Relaxed structures from a DFT study of Al on Si's site at the Si core of the basal 30° Shockley partial in SiC (P63mc)

They can include metastable forms and reference structures, such as a clean host or a free molecule. Learned potentials proposed many of the starting structures, and made any amorphous part.

The defect in the perfect supercell (AlC448Si447, charge -1), relaxed in r2SCAN:
896
Lattice="18.6574 -20.1532 -1.5388 18.6574 20.1532 1.5388 0 0 12.3107" pbc="T T T"
Si 17.775 -17.629 -0.011
C 17.763 -15.726 0.008
Si 15.993 -15.115 0.002
Si 21.323 -15.115 -0.001
C 15.99 -13.223 0
C 21.324 -13.223 0.002
Si 14.215 -12.596 0
Si 19.545 -12.597 0
Si 24.875 -12.598 0
C 14.214 -10.7 0
C 19.546 -10.7 0
C 24.877 -10.702 0
Si 10.661 -10.078 0
Si 15.992 -10.079 0
Si 21.323 -10.079 0
Si 26.653 -10.079 0
C 10.662 -8.19 0
C 15.992 -8.188 0
C 21.323 -8.188 0
C 26.653 -8.19 0
Si 7.107 -7.558 0
Si 12.438 -7.558 0
Si 17.769 -7.559 0
Si 23.1 -7.558 0
Si 28.43 -7.558 0
C 7.109 -5.665 0
C 12.439 -5.663 0
C 17.769 -5.663 0
C 23.099 -5.663 0
C 28.43 -5.664 0
Si 5.33 -5.039 0
Si 10.661 -5.04 0
Si 15.992 -5.04 0
Si 21.323 -5.04 0
Si 26.654 -5.04 0
Si 31.986 -5.038 0
C 5.333 -3.152 0
C 10.663 -3.151 0
C 15.993 -3.151 0
C 21.322 -3.151 0
C 26.652 -3.151 0
C 31.983 -3.151 0
Si 3.551 -2.52 0
Si 8.884 -2.52 0
Si 14.215 -2.52 0
Si 19.546 -2.52 0
Si 24.877 -2.52 0
Si 30.209 -2.519 0
C 35.447 -0.657 0
C 3.555 -0.628 0
C 8.887 -0.625 0
C 14.216 -0.625 0
C 19.546 -0.625 0
C 24.875 -0.625 0
C 30.202 -0.625 0
Si 5.325 -0.004 0
Si 10.661 -0.002 0
Si 15.992 -0.001 0
Si 21.323 -0.001 0
Si 26.653 -0.002 0
Si 31.984 -0.004 0
C 18.656 -18.266 1.538
Si 20.431 -17.639 1.535
C 15.101 -15.74 1.54
C 20.434 -15.738 1.538
Si 18.655 -15.115 1.539
C 13.326 -13.227 1.539
C 18.658 -13.223 1.541
C 23.988 -13.227 1.539
Si 16.881 -12.597 1.539
Si 22.211 -12.596 1.539
C 11.549 -10.702 1.539
C 16.88 -10.7 1.539
C 22.212 -10.7 1.54
Si 13.327 -10.078 1.539
Si 18.658 -10.079 1.539
Si 23.988 -10.079 1.539
C 7.996 -8.19 1.539
C 13.327 -8.189 1.539
C 18.657 -8.188 1.539
C 23.988 -8.189 1.539
C 29.318 -8.19 1.539
Si 9.773 -7.558 1.539
Si 15.104 -7.559 1.539
Si 20.434 -7.559 1.539
Si 25.765 -7.558 1.539
C 9.774 -5.664 1.539
C 15.104 -5.663 1.539
C 20.434 -5.663 1.539
C 25.765 -5.664 1.539
C 31.095 -5.664 1.539
Si 7.996 -5.039 1.539
Si 13.327 -5.04 1.539
Si 18.657 -5.04 1.539
Si 23.988 -5.04 1.539
Si 29.32 -5.039 1.539
C 7.998 -3.152 1.539
C 13.328 -3.151 1.539
C 18.657 -3.151 1.539
C 23.987 -3.151 1.539
C 29.317 -3.151 1.539
Si 6.218 -2.52 1.539
Si 11.55 -2.52 1.539
Si 16.881 -2.52 1.539
Si 22.211 -2.52 1.539
Si 27.542 -2.52 1.539
Si 32.873 -2.517 1.541
C 6.223 -0.626 1.539
C 11.552 -0.625 1.539
C 16.881 -0.625 1.539
C 22.21 -0.625 1.539
C 27.539 -0.625 1.539
C 32.854 -0.624 1.55
Si 2.658 -0.011 1.549
Si 7.995 -0.002 1.538
Si 13.327 -0.002 1.539
Si 18.657 -0.001 1.539
Si 23.988 -0.001 1.539
Si 29.318 -0.002 1.539
Si 34.643 -0.011 1.528
C 2.666 1.887 1.538
C 7.997 1.887 1.539
C 13.328 1.887 1.539
C 18.657 1.887 1.539
C 23.987 1.887 1.539
C 29.317 1.887 1.539
C 34.648 1.887 1.539
Si 4.436 2.514 1.538
Si 9.772 2.518 1.539
Si 15.104 2.518 1.539
Si 20.434 2.519 1.539
Si 25.765 2.518 1.539
Si 31.098 2.516 1.538
C 4.444 4.413 1.54
C 9.774 4.413 1.539
C 15.104 4.413 1.539
C 20.434 4.413 1.539
C 25.764 4.413 1.539
C 31.095 4.413 1.539
Si 7.995 5.036 1.539
Si 13.326 5.037 1.539
Si 18.657 5.037 1.539
Si 23.988 5.037 1.539
Si 29.32 5.036 1.539
C 7.996 6.925 1.539
C 13.327 6.925 1.539
C 18.657 6.925 1.539
C 23.988 6.925 1.539
C 29.318 6.925 1.539
Si 11.549 7.556 1.539
Si 16.881 7.557 1.539
Si 22.211 7.557 1.539
Si 27.542 7.556 1.539
C 11.55 9.451 1.539
C 16.881 9.45 1.539
C 22.211 9.45 1.539
C 27.542 9.451 1.539
Si 13.327 10.075 1.539
Si 18.657 10.076 1.539
Si 23.988 10.075 1.539
C 13.326 11.963 1.539
C 18.657 11.962 1.539
C 23.989 11.962 1.539
Si 15.104 12.596 1.539
Si 20.433 12.598 1.539
C 15.102 14.487 1.539
C 20.434 14.489 1.539
Si 18.657 15.127 1.539
C 18.657 17.011 1.539
Si 16.868 17.645 1.539
Al 18.657 20.143 1.539
C 0.933 -0.657 1.614
Si 17.771 -17.638 3.073
C 17.768 -15.739 3.078
Si 15.993 -15.119 3.077
Si 21.32 -15.119 3.076
C 15.992 -13.227 3.078
C 21.323 -13.227 3.078
Si 14.216 -12.598 3.078
Si 19.546 -12.597 3.078
Si 24.876 -12.598 3.078
C 14.215 -10.701 3.078
C 19.546 -10.7 3.078
C 24.877 -10.702 3.078
Si 10.661 -10.079 3.078
Si 15.992 -10.079 3.078
Si 21.323 -10.078 3.078
Si 26.653 -10.079 3.078
C 10.662 -8.19 3.078
C 15.992 -8.189 3.078
C 21.323 -8.188 3.078
C 26.653 -8.19 3.078
Si 7.107 -7.558 3.078
Si 12.438 -7.559 3.078
Si 17.769 -7.559 3.078
Si 23.1 -7.558 3.078
Si 28.43 -7.558 3.078
C 7.109 -5.664 3.078
C 12.439 -5.663 3.078
C 17.769 -5.663 3.078
C 23.099 -5.663 3.078
C 28.429 -5.664 3.078
Si 5.33 -5.039 3.077
Si 10.661 -5.04 3.078
Si 15.992 -5.04 3.078
Si 21.323 -5.04 3.078
Si 26.654 -5.04 3.078
Si 31.985 -5.039 3.078
C 5.334 -3.152 3.078
C 10.663 -3.151 3.078
C 15.993 -3.151 3.078
C 21.322 -3.151 3.078
C 26.652 -3.151 3.078
C 31.981 -3.153 3.079
Si 3.554 -2.517 3.076
Si 8.885 -2.52 3.078
Si 14.215 -2.52 3.078
Si 19.546 -2.52 3.078
Si 24.877 -2.52 3.078
Si 30.207 -2.52 3.079
C 3.573 -0.624 3.085
C 8.887 -0.625 3.078
C 14.216 -0.625 3.078
C 19.546 -0.625 3.078
C 24.875 -0.625 3.078
C 30.199 -0.625 3.081
C 35.537 -0.628 3.076
Si 0.013 -0.011 3.074
Si 5.335 -0.002 3.081
Si 10.662 -0.002 3.078
Si 15.992 -0.001 3.078
Si 21.323 -0.001 3.078
Si 26.653 -0.002 3.078
Si 31.978 -0.002 3.08
C 5.334 1.888 3.078
C 10.663 1.887 3.078
C 15.993 1.887 3.078
C 21.322 1.887 3.078
C 26.652 1.887 3.078
C 31.981 1.888 3.079
Si 7.106 2.518 3.078
Si 12.438 2.518 3.078
Si 17.769 2.519 3.078
Si 23.1 2.518 3.078
Si 28.431 2.518 3.078
Si 33.764 2.515 3.074
C 7.109 4.413 3.078
C 12.439 4.413 3.078
C 17.769 4.413 3.078
C 23.099 4.413 3.078
C 28.429 4.413 3.078
Si 5.329 5.035 3.077
Si 10.661 5.036 3.078
Si 15.992 5.037 3.078
Si 21.323 5.037 3.078
Si 26.654 5.036 3.078
Si 31.985 5.035 3.078
C 10.661 6.925 3.078
C 15.992 6.925 3.078
C 21.323 6.925 3.078
C 26.653 6.925 3.078
Si 8.884 7.556 3.078
Si 14.215 7.557 3.078
Si 19.546 7.557 3.078
Si 24.877 7.557 3.078
Si 30.208 7.556 3.078
C 8.884 9.451 3.078
C 14.215 9.45 3.078
C 19.546 9.45 3.078
C 24.877 9.45 3.078
Si 10.661 10.075 3.078
Si 15.992 10.076 3.078
Si 21.323 10.076 3.078
Si 26.653 10.075 3.078
C 15.992 11.962 3.078
C 21.323 11.963 3.078
Si 12.439 12.596 3.078
Si 17.769 12.598 3.077
Si 23.1 12.595 3.078
C 17.768 14.488 3.077
C 23.102 14.486 3.078
Si 15.992 15.114 3.079
Si 21.323 15.115 3.077
C 15.987 16.993 3.082
C 21.329 16.993 3.078
Si 19.551 17.645 3.087
C 18.656 -18.264 4.616
Si 20.433 -17.638 4.616
C 15.103 -15.74 4.616
C 20.434 -15.74 4.616
Si 18.656 -15.119 4.616
C 13.326 -13.227 4.617
C 18.658 -13.227 4.616
C 23.988 -13.228 4.616
Si 16.881 -12.598 4.617
Si 22.21 -12.598 4.616
C 11.55 -10.702 4.617
C 16.881 -10.701 4.617
C 22.212 -10.701 4.616
Si 13.327 -10.079 4.617
Si 18.658 -10.078 4.617
Si 23.988 -10.079 4.617
C 7.996 -8.19 4.617
C 13.327 -8.189 4.617
C 18.657 -8.188 4.617
C 23.988 -8.189 4.617
C 29.318 -8.19 4.617
Si 9.773 -7.558 4.617
Si 15.104 -7.559 4.617
Si 20.434 -7.558 4.617
Si 25.765 -7.559 4.617
C 9.774 -5.664 4.617
C 15.104 -5.663 4.617
C 20.434 -5.663 4.617
C 25.764 -5.664 4.617
C 31.094 -5.665 4.617
Si 7.996 -5.039 4.617
Si 13.327 -5.04 4.617
Si 18.657 -5.04 4.617
Si 23.988 -5.04 4.617
Si 29.319 -5.04 4.617
C 7.999 -3.152 4.617
C 13.328 -3.151 4.617
C 18.657 -3.151 4.617
C 23.987 -3.151 4.616
C 29.316 -3.152 4.617
Si 6.22 -2.519 4.617
Si 11.55 -2.52 4.617
Si 16.881 -2.52 4.617
Si 22.211 -2.52 4.616
Si 27.541 -2.52 4.617
Si 32.873 -2.52 4.616
C 0.887 -0.624 4.629
C 6.228 -0.625 4.619
C 11.552 -0.625 4.616
C 16.881 -0.625 4.617
C 22.21 -0.625 4.616
C 27.538 -0.625 4.618
C 32.869 -0.626 4.617
Si 2.665 -0.005 4.616
Si 7.999 -0.002 4.618
Si 13.327 -0.002 4.616
Si 18.657 -0.001 4.617
Si 23.987 -0.001 4.616
Si 29.316 -0.002 4.618
Si 34.653 -0.004 4.612
C 2.666 1.887 4.616
C 7.998 1.887 4.617
C 13.328 1.887 4.617
C 18.657 1.887 4.617
C 23.987 1.887 4.616
C 29.317 1.888 4.617
C 34.648 1.887 4.616
Si 4.44 2.515 4.616
Si 9.773 2.518 4.617
Si 15.104 2.518 4.617
Si 20.434 2.519 4.617
Si 25.765 2.518 4.616
Si 31.097 2.517 4.617
C 4.442 4.413 4.617
C 9.774 4.413 4.617
C 15.104 4.413 4.617
C 20.434 4.413 4.617
C 25.764 4.413 4.617
C 31.094 4.414 4.617
Si 7.995 5.036 4.617
Si 13.327 5.037 4.617
Si 18.657 5.037 4.617
Si 23.988 5.037 4.617
Si 29.319 5.036 4.617
C 7.996 6.926 4.617
C 13.327 6.925 4.617
C 18.657 6.925 4.617
C 23.988 6.925 4.617
C 29.318 6.926 4.617
Si 11.549 7.556 4.617
Si 16.881 7.557 4.617
Si 22.211 7.557 4.617
Si 27.542 7.556 4.617
C 16.881 9.45 4.617
C 11.55 9.45 4.617
C 22.211 9.451 4.617
C 27.542 9.451 4.617
Si 13.326 10.075 4.617
Si 18.657 10.076 4.616
Si 23.988 10.076 4.617
C 13.326 11.962 4.617
C 18.657 11.962 4.617
C 23.988 11.963 4.617
Si 15.104 12.595 4.617
Si 20.434 12.597 4.617
C 15.102 14.486 4.618
C 20.434 14.487 4.617
Si 18.655 15.115 4.617
C 18.655 16.993 4.62
Si 16.881 17.633 4.614
Si 17.771 -17.638 6.16
C 17.768 -15.739 6.155
Si 15.993 -15.119 6.156
Si 21.32 -15.119 6.157
C 15.992 -13.227 6.155
C 21.323 -13.227 6.155
Si 14.216 -12.598 6.156
Si 19.546 -12.597 6.155
Si 24.876 -12.598 6.155
C 14.215 -10.701 6.155
C 19.546 -10.7 6.155
C 24.877 -10.702 6.155
Si 10.662 -10.079 6.155
Si 15.992 -10.079 6.155
Si 21.323 -10.078 6.155
Si 26.653 -10.079 6.155
C 10.662 -8.19 6.155
C 15.992 -8.189 6.155
C 21.323 -8.188 6.155
C 26.653 -8.19 6.155
Si 7.107 -7.558 6.155
Si 12.438 -7.559 6.155
Si 17.769 -7.558 6.155
Si 23.1 -7.558 6.155
Si 28.43 -7.559 6.155
C 7.108 -5.664 6.155
C 12.439 -5.664 6.155
C 17.769 -5.663 6.155
C 23.099 -5.663 6.155
C 28.429 -5.664 6.155
Si 5.33 -5.038 6.155
Si 10.662 -5.04 6.155
Si 15.992 -5.04 6.155
Si 21.323 -5.04 6.155
Si 26.653 -5.04 6.155
Si 31.984 -5.039 6.155
C 5.332 -3.151 6.155
C 10.663 -3.151 6.155
C 15.993 -3.151 6.155
C 21.322 -3.151 6.155
C 26.651 -3.151 6.155
C 31.982 -3.152 6.155
Si 3.552 -2.518 6.155
Si 8.886 -2.52 6.155
Si 14.215 -2.52 6.155
Si 19.546 -2.52 6.155
Si 24.876 -2.52 6.155
Si 30.207 -2.52 6.155
C 3.558 -0.625 6.155
C 8.891 -0.625 6.155
C 14.216 -0.625 6.155
C 19.546 -0.625 6.155
C 24.874 -0.625 6.155
C 30.204 -0.625 6.155
C 35.535 -0.626 6.155
Si 0.002 -0.003 6.155
Si 5.332 -0.003 6.155
Si 10.663 -0.002 6.155
Si 15.992 -0.001 6.155
Si 21.322 -0.001 6.155
Si 26.651 -0.002 6.155
Si 31.985 -0.003 6.155
C 5.332 1.887 6.155
C 10.663 1.887 6.155
C 15.993 1.887 6.155
C 21.322 1.887 6.155
C 26.651 1.887 6.155
C 31.983 1.887 6.155
Si 7.106 2.517 6.155
Si 12.438 2.518 6.155
Si 17.769 2.519 6.155
Si 23.1 2.518 6.155
Si 28.43 2.518 6.155
Si 33.764 2.515 6.155
C 7.108 4.413 6.155
C 12.439 4.413 6.155
C 17.769 4.413 6.155
C 23.099 4.413 6.155
C 28.429 4.413 6.155
Si 5.329 5.035 6.155
Si 10.661 5.037 6.155
Si 15.992 5.037 6.155
Si 21.323 5.037 6.155
Si 26.654 5.037 6.155
Si 31.985 5.035 6.155
C 10.662 6.925 6.155
C 15.992 6.925 6.155
C 21.323 6.925 6.155
C 26.653 6.925 6.155
Si 8.884 7.556 6.155
Si 14.215 7.556 6.155
Si 19.546 7.557 6.155
Si 24.877 7.557 6.155
Si 30.208 7.556 6.155
C 14.215 9.45 6.155
C 8.884 9.451 6.155
C 19.546 9.45 6.155
C 24.877 9.451 6.155
Si 10.661 10.075 6.155
Si 15.992 10.075 6.155
Si 21.323 10.076 6.155
Si 26.653 10.075 6.155
C 15.991 11.961 6.156
C 21.323 11.963 6.156
Si 12.438 12.595 6.155
Si 17.768 12.595 6.156
Si 23.099 12.596 6.155
C 17.767 14.485 6.156
C 23.1 14.489 6.155
Si 15.992 15.114 6.155
Si 21.321 15.117 6.154
C 15.99 17 6.156
C 21.323 17.003 6.155
Si 19.542 17.637 6.155
C 18.656 -18.266 7.695
Si 20.431 -17.639 7.698
C 15.101 -15.74 7.693
C 20.434 -15.738 7.695
Si 18.655 -15.115 7.694
C 13.326 -13.227 7.694
C 18.658 -13.223 7.692
C 23.988 -13.227 7.694
Si 16.881 -12.597 7.694
Si 22.211 -12.596 7.694
C 11.549 -10.702 7.694
C 16.88 -10.7 7.694
C 22.212 -10.7 7.693
Si 13.327 -10.079 7.694
Si 18.658 -10.079 7.694
Si 23.988 -10.079 7.694
C 7.996 -8.19 7.694
C 13.327 -8.189 7.694
C 18.657 -8.188 7.694
C 23.988 -8.189 7.694
C 29.318 -8.19 7.694
Si 9.773 -7.558 7.694
Si 15.104 -7.559 7.694
Si 20.434 -7.559 7.694
Si 25.765 -7.559 7.694
C 9.774 -5.664 7.694
C 15.104 -5.663 7.694
C 20.434 -5.663 7.694
C 25.764 -5.664 7.694
C 31.094 -5.665 7.694
Si 7.996 -5.039 7.694
Si 13.327 -5.04 7.694
Si 18.657 -5.04 7.694
Si 23.988 -5.04 7.694
Si 29.319 -5.04 7.694
C 7.999 -3.152 7.694
C 13.328 -3.151 7.694
C 18.657 -3.151 7.694
C 23.987 -3.151 7.694
C 29.316 -3.152 7.694
Si 6.22 -2.519 7.694
Si 11.55 -2.52 7.694
Si 16.881 -2.52 7.694
Si 22.211 -2.52 7.694
Si 27.541 -2.52 7.694
Si 32.873 -2.52 7.694
C 0.887 -0.624 7.681
C 6.228 -0.625 7.692
C 11.552 -0.625 7.695
C 16.881 -0.625 7.694
C 22.21 -0.625 7.694
C 27.538 -0.625 7.693
C 32.869 -0.626 7.694
Si 2.665 -0.005 7.695
Si 7.999 -0.002 7.693
Si 13.327 -0.002 7.694
Si 18.657 -0.001 7.694
Si 23.987 -0.001 7.694
Si 29.316 -0.002 7.693
Si 34.653 -0.004 7.699
C 2.666 1.887 7.694
C 7.998 1.887 7.694
C 13.328 1.887 7.694
C 18.657 1.887 7.694
C 23.987 1.887 7.694
C 29.317 1.888 7.694
C 34.648 1.887 7.695
Si 4.44 2.515 7.695
Si 9.773 2.518 7.694
Si 15.104 2.518 7.694
Si 20.434 2.519 7.694
Si 25.765 2.518 7.694
Si 31.097 2.517 7.694
C 4.442 4.413 7.694
C 9.774 4.413 7.694
C 15.104 4.413 7.694
C 20.434 4.413 7.694
C 25.764 4.413 7.694
C 31.094 4.414 7.694
Si 7.995 5.036 7.694
Si 13.327 5.037 7.694
Si 18.657 5.037 7.694
Si 23.988 5.037 7.694
Si 29.319 5.036 7.694
C 7.996 6.925 7.694
C 13.327 6.925 7.694
C 18.658 6.925 7.694
C 23.988 6.925 7.694
C 29.318 6.926 7.694
Si 11.549 7.556 7.694
Si 16.881 7.557 7.694
Si 22.211 7.557 7.694
Si 27.542 7.556 7.694
C 16.881 9.45 7.694
C 11.55 9.45 7.694
C 22.211 9.45 7.694
C 27.542 9.451 7.694
Si 13.327 10.075 7.694
Si 18.658 10.076 7.694
Si 23.988 10.076 7.694
C 13.326 11.962 7.694
C 18.657 11.961 7.694
C 23.988 11.963 7.694
Si 15.104 12.595 7.694
Si 20.434 12.597 7.694
C 15.102 14.488 7.694
C 20.434 14.489 7.694
Si 18.655 15.115 7.694
C 18.656 16.999 7.694
Si 16.88 17.634 7.694
Si 17.775 -17.629 9.244
C 17.763 -15.726 9.224
Si 15.993 -15.115 9.231
Si 21.323 -15.115 9.234
C 15.99 -13.223 9.233
C 21.324 -13.223 9.231
Si 14.215 -12.596 9.233
Si 19.545 -12.597 9.233
Si 24.875 -12.598 9.233
C 14.214 -10.7 9.233
C 19.546 -10.7 9.233
C 24.876 -10.702 9.233
Si 10.661 -10.078 9.233
Si 15.992 -10.079 9.233
Si 21.323 -10.079 9.233
Si 26.653 -10.079 9.233
C 10.662 -8.19 9.233
C 15.992 -8.188 9.233
C 21.323 -8.188 9.233
C 26.653 -8.19 9.233
Si 7.107 -7.558 9.233
Si 12.438 -7.558 9.233
Si 17.769 -7.559 9.233
Si 23.099 -7.559 9.233
Si 28.43 -7.558 9.233
C 7.109 -5.664 9.233
C 12.439 -5.663 9.233
C 17.769 -5.663 9.233
C 23.099 -5.663 9.233
C 28.429 -5.664 9.233
Si 5.33 -5.039 9.233
Si 10.661 -5.04 9.233
Si 15.992 -5.04 9.233
Si 21.323 -5.04 9.233
Si 26.654 -5.04 9.233
Si 31.985 -5.039 9.233
C 5.334 -3.152 9.232
C 10.663 -3.151 9.233
C 15.993 -3.151 9.233
C 21.322 -3.151 9.233
C 26.652 -3.151 9.233
C 31.981 -3.153 9.232
Si 3.554 -2.517 9.235
Si 8.885 -2.52 9.233
Si 14.215 -2.52 9.233
Si 19.546 -2.52 9.233
Si 24.877 -2.52 9.233
Si 30.207 -2.52 9.232
C 3.573 -0.624 9.225
C 8.887 -0.625 9.233
C 14.216 -0.625 9.233
C 19.546 -0.625 9.233
C 24.875 -0.625 9.233
C 30.199 -0.625 9.229
C 35.537 -0.627 9.234
Si 0.013 -0.011 9.236
Si 5.335 -0.002 9.229
Si 10.662 -0.002 9.233
Si 15.992 -0.001 9.233
Si 21.322 -0.001 9.233
Si 26.653 -0.002 9.233
Si 31.978 -0.002 9.23
C 5.334 1.888 9.233
C 10.663 1.887 9.233
C 15.993 1.887 9.233
C 21.322 1.887 9.233
C 26.652 1.887 9.233
C 31.981 1.888 9.231
Si 7.106 2.518 9.233
Si 12.438 2.518 9.233
Si 17.769 2.519 9.233
Si 23.1 2.518 9.233
Si 28.431 2.518 9.233
Si 33.764 2.515 9.237
C 7.109 4.413 9.233
C 12.439 4.413 9.233
C 17.769 4.413 9.233
C 23.099 4.413 9.233
C 28.429 4.413 9.233
Si 5.329 5.035 9.233
Si 10.661 5.036 9.233
Si 15.992 5.037 9.233
Si 21.323 5.037 9.233
Si 26.654 5.036 9.233
Si 31.985 5.035 9.233
C 10.661 6.925 9.233
C 15.992 6.925 9.233
C 21.323 6.925 9.233
C 26.653 6.925 9.233
Si 8.884 7.556 9.233
Si 14.215 7.556 9.233
Si 19.546 7.557 9.233
Si 24.877 7.557 9.233
Si 30.208 7.556 9.233
C 14.215 9.45 9.233
C 8.884 9.451 9.233
C 19.546 9.45 9.233
C 24.877 9.451 9.233
Si 10.661 10.075 9.233
Si 15.992 10.075 9.233
Si 21.323 10.076 9.233
Si 26.653 10.075 9.233
C 15.991 11.961 9.233
C 21.323 11.963 9.233
Si 12.438 12.595 9.233
Si 17.768 12.595 9.233
Si 23.099 12.596 9.233
C 17.767 14.485 9.232
C 23.1 14.489 9.233
Si 15.992 15.114 9.233
Si 21.321 15.117 9.234
C 15.99 17 9.232
C 21.323 17.003 9.233
Si 19.542 17.637 9.233
C 0.933 -0.657 10.697
C 18.656 -18.18 10.772
Si 20.42 -17.629 10.772
C 15.104 -15.738 10.772
C 20.444 -15.726 10.772
Si 18.657 -15.123 10.772
C 13.326 -13.227 10.772
C 18.657 -13.225 10.772
C 23.988 -13.227 10.772
Si 16.881 -12.597 10.772
Si 22.21 -12.597 10.772
C 11.549 -10.702 10.772
C 16.88 -10.7 10.772
C 22.212 -10.7 10.772
Si 13.326 -10.078 10.772
Si 18.658 -10.079 10.772
Si 23.988 -10.079 10.772
C 7.996 -8.19 10.772
C 13.327 -8.188 10.772
C 18.657 -8.188 10.772
C 23.988 -8.189 10.772
C 29.318 -8.19 10.772
Si 9.773 -7.558 10.772
Si 15.104 -7.559 10.772
Si 20.434 -7.559 10.772
Si 25.765 -7.558 10.772
C 9.774 -5.664 10.772
C 15.104 -5.663 10.772
C 20.434 -5.663 10.772
C 25.765 -5.664 10.772
C 31.095 -5.664 10.772
Si 7.996 -5.039 10.772
Si 13.327 -5.04 10.772
Si 18.657 -5.04 10.772
Si 23.988 -5.04 10.772
Si 29.32 -5.039 10.772
C 7.998 -3.152 10.772
C 13.328 -3.151 10.772
C 18.657 -3.151 10.772
C 23.987 -3.151 10.772
C 29.317 -3.151 10.772
Si 6.218 -2.52 10.772
Si 11.55 -2.52 10.772
Si 16.881 -2.52 10.772
Si 22.211 -2.52 10.772
Si 27.542 -2.52 10.772
Si 32.873 -2.517 10.77
C 6.223 -0.626 10.772
C 11.552 -0.625 10.772
C 16.881 -0.625 10.772
C 22.21 -0.625 10.772
C 27.539 -0.625 10.772
C 32.854 -0.624 10.761
Si 2.658 -0.011 10.761
Si 7.995 -0.002 10.772
Si 13.327 -0.002 10.772
Si 18.657 -0.001 10.772
Si 23.988 -0.001 10.772
Si 29.318 -0.002 10.771
Si 34.643 -0.011 10.783
C 2.666 1.887 10.772
C 7.997 1.887 10.772
C 13.328 1.887 10.772
C 18.657 1.887 10.772
C 23.987 1.887 10.772
C 29.317 1.887 10.772
C 34.648 1.887 10.772
Si 4.436 2.515 10.772
Si 9.772 2.518 10.772
Si 15.104 2.518 10.772
Si 20.434 2.519 10.772
Si 25.765 2.518 10.772
Si 31.098 2.516 10.772
C 4.444 4.413 10.771
C 9.774 4.413 10.772
C 15.104 4.413 10.772
C 20.434 4.413 10.772
C 25.764 4.413 10.772
C 31.095 4.413 10.772
Si 7.995 5.036 10.772
Si 13.326 5.037 10.772
Si 18.657 5.037 10.772
Si 23.988 5.037 10.772
Si 29.32 5.036 10.772
C 7.996 6.925 10.772
C 13.327 6.925 10.772
C 18.657 6.925 10.772
C 23.988 6.925 10.772
C 29.318 6.925 10.772
Si 11.549 7.556 10.772
Si 16.881 7.557 10.772
Si 22.211 7.557 10.772
Si 27.542 7.556 10.772
C 16.881 9.45 10.772
C 11.55 9.45 10.772
C 22.211 9.45 10.772
C 27.542 9.451 10.772
Si 13.326 10.075 10.772
Si 18.657 10.076 10.772
Si 23.988 10.076 10.772
C 13.326 11.962 10.772
C 18.657 11.962 10.772
C 23.988 11.963 10.771
Si 15.104 12.595 10.771
Si 20.434 12.597 10.772
C 15.102 14.486 10.771
C 20.434 14.487 10.772
Si 18.655 15.115 10.771
C 18.655 16.993 10.768
Si 16.881 17.633 10.774
C 5.331 1.887 12.311
C 10.662 1.887 12.311
C 15.993 1.887 12.311
C 21.323 1.887 12.311
C 26.652 1.887 12.311
C 31.983 1.887 12.311
Si 7.104 2.516 12.311
Si 12.438 2.518 12.311
Si 17.769 2.519 12.311
Si 23.1 2.518 12.311
Si 28.431 2.517 12.311
Si 33.766 2.515 12.311
C 7.108 4.413 12.311
C 12.439 4.413 12.311
C 17.769 4.413 12.311
C 23.099 4.413 12.311
C 28.43 4.413 12.311
Si 5.329 5.034 12.311
Si 10.661 5.036 12.311
Si 15.992 5.037 12.311
Si 21.323 5.037 12.311
Si 26.654 5.036 12.311
Si 31.987 5.035 12.311
C 10.661 6.925 12.311
C 15.992 6.925 12.311
C 21.323 6.925 12.311
C 26.653 6.925 12.311
Si 8.884 7.556 12.311
Si 14.215 7.557 12.311
Si 19.546 7.557 12.311
Si 24.877 7.557 12.311
Si 30.208 7.556 12.311
C 8.884 9.451 12.311
C 14.215 9.45 12.311
C 19.546 9.45 12.311
C 24.877 9.45 12.311
Si 10.661 10.075 12.311
Si 15.992 10.076 12.311
Si 21.323 10.076 12.311
Si 26.653 10.075 12.311
C 15.992 11.962 12.311
C 21.323 11.963 12.311
Si 12.439 12.596 12.311
Si 17.769 12.598 12.311
Si 23.1 12.595 12.311
C 17.768 14.488 12.311
C 23.102 14.486 12.311
Si 15.992 15.114 12.309
Si 21.323 15.115 12.311
C 15.987 16.993 12.306
C 21.329 16.993 12.31
Si 19.551 17.645 12.301
